Relaxed point defects in RbNa2Bi (Pmmn)

Each is one defect in a periodic cell, named by the atoms that it adds and removes. Nearby atoms may have rearranged, and its site needn't be the most stable one. Unless it was free, the lattice is the bulk crystal's, which may come from another functional.

One interstitial Cd atom (Bi12CdNa24Rb12, charge +2), relaxed in r2SCAN+rVV10:
49
Lattice="0 7.4061 -7.3487 0 -7.4061 -7.3487 -16.3963 0 0" pbc="T T T"
Bi -9.582 -1.793 -12.646
Bi -4.113 -1.793 -12.641
Bi -15.055 -1.594 -12.482
Na -12.242 -0.16 -11.877
Na -6.832 -0.201 -11.905
Na -1.472 -0.164 -11.881
Cd -15.062 0.742 -10.725
Na -9.511 -4.056 -10.37
Na -4.17 -4.031 -10.325
Na -9.521 0.213 -10.181
Na -9.56 3.464 -10.186
Na -4.11 3.456 -10.188
Na -15.039 3.756 -10.161
Na -15.043 -3.812 -10.091
Na -4.167 0.199 -10.145
Bi -12.539 1.811 -9.375
Bi -6.842 1.828 -9.37
Bi -1.156 1.804 -9.363
Rb -11.949 -2.081 -8.212
Rb -1.7 -2.065 -8.206
Rb -6.855 -1.982 -8.137
Na -14.987 -0.322 -8.055
Rb -6.843 5.565 -8.099
Rb -12.249 5.702 -8.088
Rb -1.455 5.701 -8.089
Rb -15.041 -5.559 -6.973
Rb -9.5 -5.62 -6.881
Rb -4.192 -5.62 -6.881
Rb -9.595 1.812 -6.645
Rb -4.104 1.815 -6.638
Rb -15.056 2.4 -6.402
Bi -15.044 -1.96 -5.499
Bi -9.58 -2.016 -5.337
Bi -4.099 -2.018 -5.344
Na -12.295 -0.3 -4.806
Na -1.38 -0.303 -4.808
Na -12.33 -3.571 -4.656
Na -1.364 -3.595 -4.651
Na -6.836 -0.335 -4.735
Na -6.837 3.921 -4.712
Na -6.835 -3.58 -4.563
Na -12.249 4.022 -4.596
Na -1.472 4.017 -4.584
Na -15.044 0.276 -3.143
Na -9.568 0.105 -2.973
Na -4.111 0.109 -2.98
Bi -12.32 1.798 -2.384
Bi -1.368 1.796 -2.376
Bi -6.841 1.757 -2.34

One interstitial Cd atom (Bi12CdNa24Rb12, charge +1, atomic moments summing to 0.3 μB), relaxed in r2SCAN+rVV10:
49
Lattice="0 7.4061 -7.3487 0 -7.4061 -7.3487 -16.3963 0 0" pbc="T T T"
Bi -15.031 -1.508 -12.99
Bi -9.559 -1.673 -12.805
Bi -4.119 -1.687 -12.818
Na -12.262 -0.093 -11.961
Na -1.405 -0.11 -11.973
Na -6.837 -0.142 -11.912
Na -9.525 -3.888 -10.484
Na -4.154 -3.916 -10.511
Cd -15.033 0.16 -10.505
Na -15.034 -3.481 -10.267
Na -4.132 0.144 -10.192
Na -9.562 0.154 -10.174
Na -9.56 3.367 -10.062
Na -4.133 3.363 -10.046
Na -15.036 3.403 -9.902
Bi -6.843 1.741 -9.268
Bi -12.473 1.617 -9.242
Bi -1.205 1.586 -9.245
Rb -12.241 5.775 -8.273
Rb -1.43 5.762 -8.277
Rb -6.852 5.649 -8.217
Rb -1.724 -2.158 -8.129
Rb -11.986 -2.123 -8.13
Rb -6.842 -2.003 -8.055
Na -15.091 -0.562 -7.735
Rb -9.524 -5.533 -6.965
Rb -4.177 -5.544 -6.968
Rb -15.03 -5.378 -7.023
Rb -9.626 1.787 -6.599
Rb -4.044 1.777 -6.605
Rb -15.031 2.282 -6.282
Bi -9.584 -2.065 -5.193
Bi -4.105 -2.082 -5.187
Bi -15.048 -2.055 -5.097
Na -6.845 4.01 -4.872
Na -12.341 -0.307 -4.813
Na -1.367 -0.323 -4.813
Na -12.248 4.149 -4.81
Na -1.434 4.143 -4.808
Na -6.837 -0.331 -4.747
Na -12.339 -3.617 -4.4
Na -6.841 -3.622 -4.44
Na -1.358 -3.643 -4.393
Na -9.587 0.23 -3.009
Na -4.104 0.213 -2.996
Na -15.043 0.29 -2.923
Bi -1.375 1.938 -2.564
Bi -12.313 1.953 -2.563
Bi -6.844 1.884 -2.459

One interstitial Cd atom (Bi24CdNa48Rb24), relaxed in r2SCAN+rVV10:
97
Lattice="0 -14.8121 0 16.3963 0 0 0 -7.4061 14.6974" pbc="T T T"
Cd 4.1 -12.981 0.132
Rb 12.3 -12.958 0.674
Rb 1.431 -5.554 0.728
Rb 6.772 -5.554 0.727
Rb 12.3 -5.552 0.71
Rb 0.765 -12.95 0.884
Rb 7.437 -12.95 0.886
Bi 1.344 -9.283 2.107
Bi 6.858 -9.277 2.115
Bi 12.3 -9.236 2.13
Bi 12.299 -1.864 2.123
Bi 1.349 -1.824 2.102
Bi 6.85 -1.823 2.102
Na 4.099 -14.778 2.676
Na 4.102 -11.15 2.696
Na 4.101 -7.752 2.848
Na 9.566 -7.571 2.789
Na 15.032 -7.576 2.784
Na 9.56 -3.527 2.787
Na 15.037 -3.527 2.786
Na 4.099 -3.363 2.829
Na 9.607 -15.128 2.933
Na 14.995 -15.127 2.933
Na 9.615 -10.772 2.956
Na 14.988 -10.78 2.951
Na 1.361 -7.185 4.536
Na 6.837 -7.172 4.541
Na 1.426 -14.591 4.574
Na 6.77 -14.591 4.576
Na 12.297 -14.58 4.587
Na 12.299 -11.351 4.581
Na 1.432 -11.342 4.573
Na 6.768 -11.337 4.582
Na 12.297 -7.189 4.594
Na 1.363 -3.917 4.553
Na 6.835 -3.916 4.552
Na 12.298 -3.93 4.579
Bi 9.551 -12.965 5.248
Bi 15.044 -12.967 5.248
Bi 4.098 -5.554 5.198
Bi 9.563 -5.553 5.283
Bi 15.033 -5.56 5.278
Bi 4.099 -12.968 5.455
Rb 4.097 -16.623 6.586
Rb 4.1 -9.301 6.587
Rb 9.552 -16.665 6.665
Rb 15.04 -16.666 6.663
Rb 9.547 -9.265 6.669
Rb 15.042 -9.269 6.668
Rb 1.313 -12.964 8.039
Rb 6.889 -12.964 8.041
Rb 12.3 -12.953 8.035
Rb 1.436 -5.562 8.053
Rb 6.764 -5.562 8.053
Rb 12.3 -5.548 8.06
Bi 1.346 -16.596 9.409
Bi 6.853 -16.596 9.409
Bi 12.297 -16.621 9.423
Bi 1.34 -9.324 9.422
Bi 6.857 -9.321 9.423
Bi 12.297 -9.3 9.428
Na 4.098 -18.09 9.927
Na 4.098 -7.838 9.927
Na 9.565 -18.272 10.075
Na 15.03 -18.272 10.074
Na 4.101 -14.92 10.087
Na 4.099 -10.999 10.074
Na 9.566 -7.663 10.082
Na 15.029 -7.662 10.075
Na 9.57 -15.014 10.18
Na 15.026 -15.016 10.179
Na 9.573 -10.921 10.181
Na 15.022 -10.925 10.181
Na 1.352 -18.703 11.823
Na 6.852 -18.701 11.823
Na 12.298 -18.727 11.837
Na 1.341 -7.214 11.844
Na 6.845 -7.213 11.839
Na 12.298 -7.194 11.833
Na 1.368 -14.596 11.925
Na 6.831 -14.594 11.924
Na 12.298 -14.592 11.923
Na 1.372 -11.337 11.921
Na 6.826 -11.333 11.921
Na 12.297 -11.334 11.93
Bi 4.1 -20.365 11.975
Bi 9.581 -20.371 12.493
Bi 15.013 -20.37 12.492
Bi 4.101 -12.973 12.635
Bi 9.561 -12.968 12.657
Bi 15.033 -12.97 12.657
Rb 4.101 -16.671 14.038
Rb 9.588 -16.667 14.036
Rb 15.003 -16.67 14.033
Rb 4.096 -9.269 14.017
Rb 9.582 -9.267 14.027
Rb 15.008 -9.267 14.027
